Relaxed structures: amorphous Ta45Te55 oxide

A learned potential made each cell by melting and quenching, and DFT then relaxed it at 0 K.

A cell of the glass, with its volume free (O69Ta14Te17), relaxed in r2SCAN+rVV10:
100
Lattice="11.4877 0 0 0 11.4877 0 0 0 11.4877" pbc="T T T"
O 0.443 5.525 0.02
Te 5.723 0.316 0.087
O 3.197 9.707 0.065
O 5.359 8.147 0.316
O 7.442 11.046 0.343
O 9.507 6.659 0.447
O 9.349 9.477 0.549
Te 10.749 8.28 0.792
Ta 10.331 5.051 0.918
O 4.954 3.346 0.97
O 0.688 9.913 1.002
O 10.185 0.369 1.293
Ta 0.631 0.373 1.523
Ta 6.505 3.984 1.697
O 7.275 2.083 1.781
O 3.182 7.617 1.821
Ta 2.546 9.469 1.838
Ta 8.646 10.927 1.861
O 5.716 5.801 1.974
O 0.689 2.249 2.221
O 8.546 4.774 2.226
Ta 5.039 7.537 2.27
O 2.339 11.338 2.297
O 6.907 8.262 2.596
O 11.036 4.967 2.683
O 4.422 9.665 2.688
O 6.819 11.27 2.894
O 9.117 9.592 3.136
O 1.315 8.893 3.269
O 8.998 0.795 3.432
O 9.515 7.093 3.368
O 6.59 3.551 3.636
Ta 7.203 1.728 3.71
Te 1.135 2.971 3.887
Te 9.317 5.249 3.909
O 4.719 7.318 4.131
Te 8.062 8.27 4.069
Ta 5.234 10.761 4.131
O 11.238 11.159 4.071
O 1.917 1.389 4.432
O 5.642 1.133 4.608
O 10.963 2.586 4.702
O 7.637 6.049 4.741
Te 0.127 9.149 4.672
Te 4.79 5.46 5.029
O 3.634 10.988 5.142
Ta 10.082 0.847 5.169
O 6.239 9.781 5.237
O 8.358 2.158 5.27
O 0.952 7.32 5.259
O 4.164 3.601 5.571
O 8.886 10.862 5.789
O 3.074 5.875 5.852
O 1.453 9.739 5.868
Ta 2.134 0.27 6.08
O 9.781 6.655 6.285
O 0.181 0.364 6.49
O 5.743 6.124 6.516
Te 2.354 7.553 6.477
O 2.64 1.964 6.823
Ta 7.698 6.298 6.825
O 6.448 3.47 6.898
O 8.99 4.447 6.925
O 7.777 8.066 6.902
O 9.848 1.65 7.127
Te 4.474 2.613 7.124
Te 10.787 5.327 7.171
Ta 8.055 2.673 7.259
Te 7.763 10.51 7.312
O 7.299 0.876 7.517
O 1.147 6.868 7.781
O 2.786 11.075 7.779
O 4.095 4.066 8.301
O 9.372 10.578 8.328
Ta 10.743 0.472 8.475
O 7.524 5.861 8.693
O 1.006 1.576 8.927
O 10.494 5.948 8.88
O 8.251 3.088 9.124
O 1.243 4.54 9.08
O 0.499 10.611 9.15
O 6.237 8.14 9.381
Te 2.134 0.08 9.547
Ta 0.923 6.474 9.815
O 9.986 1.325 9.893
O 3.209 2.163 9.975
Te 4.725 3.845 10.249
O 2.52 7.181 10.163
O 5.312 10.553 10.179
O 6.295 1.542 10.344
O 5.222 5.793 10.281
Te 6.922 6.655 10.302
Te 4.433 8.787 10.267
Te 1.622 3.228 10.39
O 11.356 8.01 10.517
Te 8.485 2.405 10.858
O 3.068 4.482 10.931
O 1.189 0.886 11.393
O 10.02 3.497 11.4
O 7.42 4.088 11.464

A cell of the glass, with its volume free (O69Ta14Te17), relaxed in r2SCAN+rVV10:
100
Lattice="11.4901 0 0 0 11.4901 0 0 0 11.4901" pbc="T T T"
O 5.185 9.522 0.062
O 9.437 1.653 0.337
O 6.6 2.328 0.425
O 10.998 4.095 0.408
O 2.573 1.57 0.606
O 8.308 4.303 0.616
O 1.617 10.5 0.659
Te 3.982 5.14 1.038
O 6.044 5.222 1.015
O 8.314 10.089 0.977
Ta 7.937 0.582 1.107
O 8.503 6.802 1.289
Ta 9.3 8.528 1.295
O 11.151 8.784 1.264
O 1.899 4.767 1.375
O 4.21 3.358 1.517
Ta 1.64 8.749 1.568
O 4.184 0.05 1.708
Ta 9.828 3.153 1.696
O 3.502 8.969 2.056
Te 5.142 9.955 2.222
Ta 7.6 5.347 2.292
Ta 3.35 1.815 2.426
O 8.265 2.219 2.438
O 6.636 0.395 2.505
O 11.231 2.454 2.694
O 1.542 7.118 2.708
O 9.376 0.031 2.753
O 9.324 4.617 2.884
O 3.777 5.58 2.973
O 1.958 0.754 3.185
Te 1.872 5.226 3.186
O 9.19 8.343 3.224
O 6.664 4.054 3.397
O 7.038 6.765 3.435
O 2.325 3.187 3.505
O 1.139 9.532 3.491
Ta 6.626 2.147 3.591
O 4.716 1.792 3.743
O 4.702 10.175 4.124
Ta 0.861 1.843 4.311
Te 9.78 10.653 4.33
O 7.661 9.876 4.432
Ta 7.978 7.859 4.673
O 11.111 0.584 4.789
Te 1.736 8.384 4.816
O 11.434 3.429 5.148
O 7.166 1.873 5.237
O 0.114 7.484 5.179
O 8.888 6.379 5.493
O 6.247 8.221 5.553
Te 5.932 10.116 5.658
O 2.12 1.697 5.839
Te 9.751 3.925 5.769
O 9.024 11.417 6.025
O 9.34 8.677 6.2
O 1.465 9.72 6.229
Te 3.703 2.708 6.314
O 4.196 9.399 6.588
Ta 10.412 7.104 6.736
O 10.623 5.158 6.887
O 4.392 0.968 7.061
O 9.593 2.63 7.167
O 2.57 3.789 7.454
O 7.202 9.686 7.549
Te 2.827 10.276 7.502
Te 8.927 10.365 7.609
O 0.413 7.495 7.833
O 4.849 3.168 7.995
O 4.736 5.755 8.028
Te 6.329 6.708 8.331
O 8.188 0.566 8.372
O 9.28 7.065 8.379
Te 5.389 1.319 8.74
O 2.682 8.897 8.747
Ta 9.344 2.009 8.924
Ta 3.527 4.539 8.991
O 5.125 10.792 9.07
O 10.548 0.511 9.334
O 2.567 6.194 9.255
O 10.863 3.211 9.425
O 5.552 7.99 9.427
Ta 1.386 7.634 9.54
O 7.922 3.047 9.622
O 7.066 5.659 9.731
O 0.208 9.387 9.705
O 3.841 1.53 9.789
O 1.52 0.291 9.963
O 2.05 3.931 10.204
Te 9.529 6.421 10.161
Te 6.404 9.8 10.179
O 11.399 6.561 10.259
O 4.855 4.183 10.379
Te 11.432 10.912 10.703
Te 0.597 2.953 10.833
O 9.213 8.175 10.78
O 6.924 0.109 11.023
Ta 6.777 3.878 10.992
Te 3.118 0.06 11.111
O 1.936 7.87 11.414

A cell of the glass, with its volume free (O69Ta14Te17), relaxed in r2SCAN+rVV10:
100
Lattice="11.7354 0 0 0 11.7354 0 0 0 11.7354" pbc="T T T"
O 0.13 0.845 0.134
Ta 11.455 7.467 0.103
O 6.737 9.417 0.329
O 11.706 9.34 0.404
O 9.78 4.362 0.583
O 2.977 8.982 0.67
O 4.527 1.591 0.868
Te 8.445 3.072 0.938
Te 1.616 10.207 0.971
Te 3.104 2.655 1.172
O 7.237 6.759 1.29
O 10.183 6.837 1.426
O 1.009 6.899 1.446
O 0.306 3.426 1.53
O 9.712 1.887 1.661
O 1.933 1.399 2.039
Ta 11.661 1.644 1.969
Ta 11.588 5.305 2.007
O 7.766 3.764 2.531
Te 8.304 7.687 2.608
O 11.253 11.56 2.593
O 8.562 10.707 2.792
O 1.255 9.348 2.855
Te 6.463 10.631 3.026
O 4.425 10.421 3.121
O 10.316 4.593 3.195
O 1.472 4.92 3.168
O 6.66 8.733 3.272
Te 10.231 10.219 3.499
O 11.471 6.78 3.641
O 8.148 6.284 3.749
O 11.644 2.071 3.931
Te 1.317 7.719 3.904
O 3.38 3.25 4.012
Ta 8.753 4.353 4.261
Te 3.049 10.963 4.305
Te 5.418 3.935 4.352
O 9.106 2.484 4.588
O 5.834 2.156 4.674
Te 1.786 3.899 4.708
O 6.532 11.25 4.798
O 9.984 11.425 4.989
O 9.479 8.823 5.106
O 3.881 0.58 5.229
O 7.081 4.378 5.185
Ta 10.526 1.449 5.327
O 0.506 8.665 5.352
O 3.394 9.599 5.551
O 2.247 5.449 5.708
O 9.642 4.91 5.849
O 4.695 4.45 6.005
Ta 5.709 0.779 6.114
O 0.506 0.831 6.236
O 4.294 7.32 6.467
Ta 10.573 8.565 6.544
O 6.568 8.848 6.684
O 7.336 1.32 7.017
O 10.093 2.232 7.018
Te 11.048 4.894 7.121
Ta 3.725 5.682 7.108
O 11.021 6.768 7.08
Ta 4.63 9.17 7.115
O 5.233 11.005 7.156
O 4.598 1.919 7.323
O 11.306 10.151 7.345
Te 0.969 11.404 7.644
O 9.159 8.617 7.85
O 2.759 3.964 8.042
O 7.444 6.456 8.009
Ta 8.418 2.496 8.07
O 2.376 6.601 8.266
Ta 7.331 8.37 8.31
O 3.114 9.632 8.313
O 9.697 4.43 8.413
O 6.94 3.671 8.46
O 4.921 5.436 8.593
O 2.153 1.491 8.805
Te 3.728 2.566 8.832
O 5.333 8.482 8.799
O 11.645 0.437 9.012
O 0.153 5.268 9.088
Ta 6.721 5.341 9.344
O 7.442 10.066 9.423
O 8.616 1.661 9.592
Te 1.785 5.837 9.868
O 11.193 3.074 10.237
Te 3.345 9.248 10.203
Ta 0.644 1.699 10.307
O 7.187 7.343 10.252
O 8.287 4.748 10.407
Ta 10.197 4.927 10.394
O 1.174 7.539 10.403
O 10.168 6.831 10.465
O 4.704 10.683 10.475
O 1.967 10.503 10.594
Te 6.573 10.843 10.863
O 2.227 2.537 11.132
O 5.743 5.491 11.121
O 0.084 5.388 11.615
Te 5.974 7.313 11.7

A cell of the glass, with its volume free (O69Ta14Te17), relaxed in r2SCAN+rVV10:
100
Lattice="11.497 0 0 0 11.497 0 0 0 11.497" pbc="T T T"
Ta 4.5 4.817 0.242
O 2.417 8.105 0.68
O 7.081 9.657 0.712
O 2.566 4.719 0.816
O 3.115 0.194 1.081
O 4.805 3.086 1.061
Ta 1.327 3.325 1.114
Te 9.124 3.323 1.147
O 0.527 1.37 1.229
O 7.477 2.46 1.213
O 4.502 9.409 1.168
Ta 0.502 8.239 1.284
O 5.6 0.569 1.489
O 8.495 5.033 1.61
O 10.13 8.88 1.58
O 0.935 10.145 1.624
Te 9.925 10.76 1.579
O 4.935 5.696 1.931
Ta 4.307 7.524 1.975
Te 5.944 10.178 2.137
Te 1.708 0.389 2.341
O 0.547 6.759 2.369
O 0.002 3.851 2.467
O 8.302 11.148 2.479
Ta 6.011 2.22 2.557
O 2.406 2.547 2.56
O 5.825 8.103 2.872
O 2.958 7.533 3.227
O 6.646 3.949 3.349
Te 7.691 5.51 3.473
O 9.776 2.006 3.692
O 10.308 10.665 3.702
O 7.004 1.23 3.777
O 4.551 2.435 3.751
O 2.533 4.991 3.775
O 3.51 10.693 3.902
Ta 1.409 6.586 4.147
O 9.153 4.616 4.189
Ta 10.859 3.594 4.292
Ta 8.732 0.508 4.384
Ta 2.968 3.321 4.445
O 0.425 8.409 4.374
O 1.042 2.662 4.6
O 0.108 5.378 4.757
O 1.191 11.393 5.019
Ta 11.391 10.014 5.183
O 7.755 10.544 5.295
O 6.879 5.531 5.414
Te 6.029 9.77 5.591
Ta 3.09 10.959 5.615
O 4.388 4.246 5.672
O 3.063 1.553 5.794
O 2.422 6.887 5.784
O 10.174 0.285 5.891
O 8.124 1.779 5.912
Te 6.185 3.831 5.94
O 5.136 11.355 6.034
O 10.496 3.062 6.217
O 3.931 9.225 6.241
O 2.027 3.906 6.359
O 1.584 9.586 6.391
O 10.264 9.278 6.614
Te 1.485 2.095 6.829
Te 9.513 1.749 7.176
Te 2.521 8.124 7.171
O 6.483 9.193 7.395
O 0.659 7.47 7.63
O 2.136 0.146 7.766
O 6.258 4.299 7.836
O 2.603 2.679 8.405
O 8.905 3.467 8.365
Te 2.771 4.589 8.353
Te 6.676 7.551 8.363
Te 10.283 9.945 8.383
O 8.482 10.421 8.579
O 4.913 7.248 8.68
O 11.294 2.295 8.803
O 0.894 4.87 8.949
O 10.163 5.711 9.232
O 10.15 8.283 9.169
Ta 0.137 6.888 9.322
Ta 7.175 3.621 9.45
Ta 10.614 3.829 9.55
O 6.631 1.967 9.589
O 1.53 9.518 9.596
Te 1.699 11.399 9.574
O 2.178 6.864 9.756
O 3.736 4.388 9.999
O 7.102 8.502 9.977
O 3.529 11.38 10.03
Te 7.434 10.384 10.394
Te 3.322 8.18 10.466
O 8.888 3.603 10.733
O 6.234 4.649 10.765
O 9.183 10.627 11.092
O 2.411 2.279 11.191
O 0.035 7.47 11.172
Te 4.047 1.35 11.339
O 11.392 3.744 11.283
O 4.426 6.891 11.418

A cell of the glass, with its volume free (O69Ta14Te17), relaxed in r2SCAN+rVV10:
100
Lattice="11.7142 0 0 0 11.7142 0 0 0 11.7142" pbc="T T T"
Te 3.397 1.385 0.145
Ta 7.49 5.355 0.141
Te 1.261 9.502 0.062
O 9.465 4.164 0.189
O 5.551 5.472 0.209
O 2.715 5.865 0.295
Te 8.91 8.692 0.623
O 4.468 7.767 0.702
O 9.246 10.604 0.957
Ta 0.747 6.068 1.059
O 8.568 6.517 1.118
O 1.114 7.955 1.142
O 2.693 10.061 1.127
Ta 7.677 11.646 1.32
O 8.673 1.595 1.369
Te 4.177 5.989 1.406
O 5.992 1.077 1.533
O 7.345 3.96 1.481
Ta 4.643 9.55 1.478
O 6.517 9.965 1.597
O 4.462 3.375 1.715
O 11.076 3.172 2.096
Ta 9.216 3.273 2.091
O 10.942 6.193 2.059
O 1.52 4.818 2.259
O 9.753 8.456 2.298
O 1.755 1.784 2.724
Te 5.764 2.54 2.714
O 4.375 10.934 2.82
O 4.83 8.28 3.078
Ta 0.932 3.288 3.247
O 7.434 7.336 3.238
O 9.109 4.883 3.275
Ta 9.395 6.773 3.313
O 7.858 11.426 3.315
O 4.243 1.615 3.856
O 9.013 2.364 3.872
Te 3.089 0.018 3.986
Te 6.405 8.671 4.074
O 10.927 7.079 4.481
O 2.272 3.984 4.564
Te 9.063 10.904 4.641
O 11.468 3.116 4.8
O 8.628 9.122 4.821
O 5.375 3.641 4.893
Ta 3.585 2.969 5.397
Te 9.682 3.22 5.444
O 8.837 6.532 5.503
O 5.944 7.408 5.476
O 3.974 11.001 5.505
O 2.468 1.384 5.641
O 7.905 11.473 6.025
Ta 10.624 6.942 6.369
O 9.966 1.655 6.463
O 7.511 2.452 6.509
O 4.876 1.692 6.634
O 0.975 7.097 6.74
Ta 5.984 3.503 6.792
O 6.949 5.166 6.791
Te 7.27 7.017 6.847
O 3.955 4.008 6.926
O 11.234 5.139 6.953
O 10.67 8.798 6.951
Ta 3.595 0.319 7.183
Te 1.452 5.141 7.334
O 1.939 11.015 7.449
Ta 8.42 0.866 7.562
Te 0.024 11.332 7.563
O 9.467 6.89 8.059
O 5.696 6.925 8.197
O 9.658 11.354 8.181
O 2.777 1.69 8.348
O 4.554 11.011 8.419
Te 1.667 8.124 8.496
O 6.902 0.573 8.714
O 0.186 1.054 8.747
O 5.911 3.22 8.715
O 1.019 3.906 8.798
O 2.224 6.287 8.769
Te 10.124 8.645 8.902
O 8.746 2.372 8.953
O 0.064 9.998 8.957
O 11.689 7.519 9.178
O 6.508 9.341 9.411
Ta 1.508 2.169 9.631
Te 5.64 7.715 9.895
Te 7.161 2.601 9.962
Ta 5.757 11.12 9.971
O 7.645 4.463 10.154
Te 10.609 4.16 10.342
O 2.216 8.614 10.402
O 4.762 1.036 10.575
O 7.23 7.024 10.625
O 11.578 2.668 10.827
O 1.967 0.567 10.854
O 2.798 2.943 10.98
O 0.086 5.405 11.146
O 10.378 8.421 11.178
O 7.209 11.548 11.176
O 4.83 10.162 11.326

A cell of the glass, with its volume free (O69Ta14Te17), relaxed in r2SCAN+rVV10:
100
Lattice="11.4121 0 0 0 11.4121 0 0 0 11.4121" pbc="T T T"
Ta 2.694 2.659 0.022
Ta 11.008 9.315 0.075
O 10.998 3.268 0.247
O 8.557 2.13 0.312
O 5.214 6.659 0.406
O 4.765 0.109 0.561
O 7.497 8.713 0.771
O 2.409 0.956 0.933
O 4.021 4.027 0.872
O 9.719 10.446 1.007
O 0.706 5.656 1.13
O 10.12 7.793 1.067
Te 2.935 10.564 1.105
O 1.031 9.894 1.222
O 1.794 3.296 1.61
O 9.69 4.944 1.639
Te 4.076 5.946 1.751
Te 5.818 3.21 1.866
Ta 8.076 10.363 1.929
Ta 0.073 3.799 2.152
O 10.157 2.434 2.476
Ta 10.228 6.58 2.516
O 5.475 4.967 2.642
O 7.99 0.657 2.666
O 6.27 9.859 2.747
O 7.298 3.368 3.045
O 4.69 7.47 3.007
O 4.775 2.161 3.076
O 2.725 11.054 3.169
O 8.942 9.604 3.479
O 11.334 5.314 3.566
O 8.805 6.875 3.606
O 11.168 8.038 3.648
Ta 8.739 2.262 3.686
O 0.723 3.068 3.928
Te 5.177 8.998 3.99
Te 1.069 10.402 3.963
Te 3.293 1.911 4.335
O 9.922 1.003 4.696
O 9.441 3.726 4.743
Te 9.742 8.506 4.825
O 2.099 9.064 4.863
O 6.523 8.288 5.117
O 1.279 0.319 5.34
O 7.464 1.683 5.255
Ta 11.275 4.156 5.253
O 4.238 0.677 5.399
O 3.761 3.424 5.386
O 10.818 10.08 5.543
Te 7.923 11.343 5.746
O 1.577 4.978 5.832
Te 6.819 4.933 6.098
O 5.031 5.469 6.06
Ta 10.937 0.674 6.265
O 11.264 2.589 6.387
O 0.518 7.641 6.485
Ta 3.207 4.766 6.72
O 10.425 5.356 6.666
Ta 2.384 8.496 6.677
O 6.398 10.973 6.781
O 3.933 9.626 6.856
O 7.476 6.498 7.025
O 3.147 6.821 6.952
O 9.166 0.399 7.137
O 8.372 9.07 7.053
Ta 4.566 0.144 7.286
Te 6.739 8.295 7.259
O 4.935 2.01 7.635
O 2.327 3.203 7.66
O 6.778 3.981 7.68
Te 10.977 6.722 7.824
O 2.855 0.337 7.976
O 0.314 0.844 8.075
O 1.557 9.396 8.142
O 4.137 4.714 8.532
O 1.096 5.912 8.584
Te 0.839 2.874 8.752
Ta 5.527 3.114 9.045
O 5.347 11.105 9.119
Ta 1.546 11.004 9.179
O 6.965 8.061 9.437
O 9.578 2.762 9.464
O 6.941 2.01 9.611
Te 4.724 6.178 9.879
O 1.651 1.591 9.982
Te 8.583 1.187 10.121
O 5.918 4.735 10.236
O 10.593 5.4 10.18
O 9.517 8.788 10.151
O 11.353 10.632 10.162
O 4.265 2.453 10.332
O 1.747 3.971 10.329
O 2.738 10.432 10.514
Ta 1.003 5.973 10.712
O 2.993 6.166 10.723
O 0.691 7.823 10.696
Te 8.219 7.633 10.827
Te 5.643 10.346 10.806
Te 9.39 4.016 11.046
O 7.272 11.175 11.375
